Relaxed crystal structures

KDyTiO4 (Pbcm), relaxed in r2SCAN:
{"group": "Pbcm", "cell": {"a": 12.849, "b": 5.458, "c": 5.354}, "sites": [["K", "4d", 0.095, 0.0226, 0.25], ["Dy", "4d", 0.3984, 0.0268, 0.25], ["Ti", "4d", 0.255, 0.5076, 0.25], ["O", "4c", 0.272, 0.25, 0], ["O", "4c", 0.6992, 0.25, 0], ["O", "4d", 0.1198, 0.535, 0.25], ["O", "4d", 0.4388, 0.4277, 0.25]]}

NaSmTiO4 (P4/nmm), relaxed in r2SCAN:
{"group": "P4/nmm", "origin": 2, "cell": {"a": 3.704, "c": 12.908}, "sites": [["Na", "2c", 0.25, 0.25, 0.0825], ["Sm", "2c", 0.25, 0.25, 0.3926], ["Ti", "2c", 0.25, 0.25, 0.7702], ["O", "2c", 0.25, 0.25, 0.5687], ["O", "2c", 0.25, 0.25, 0.9056], ["O", "4f", 0.75, 0.25, 0.2682]]}
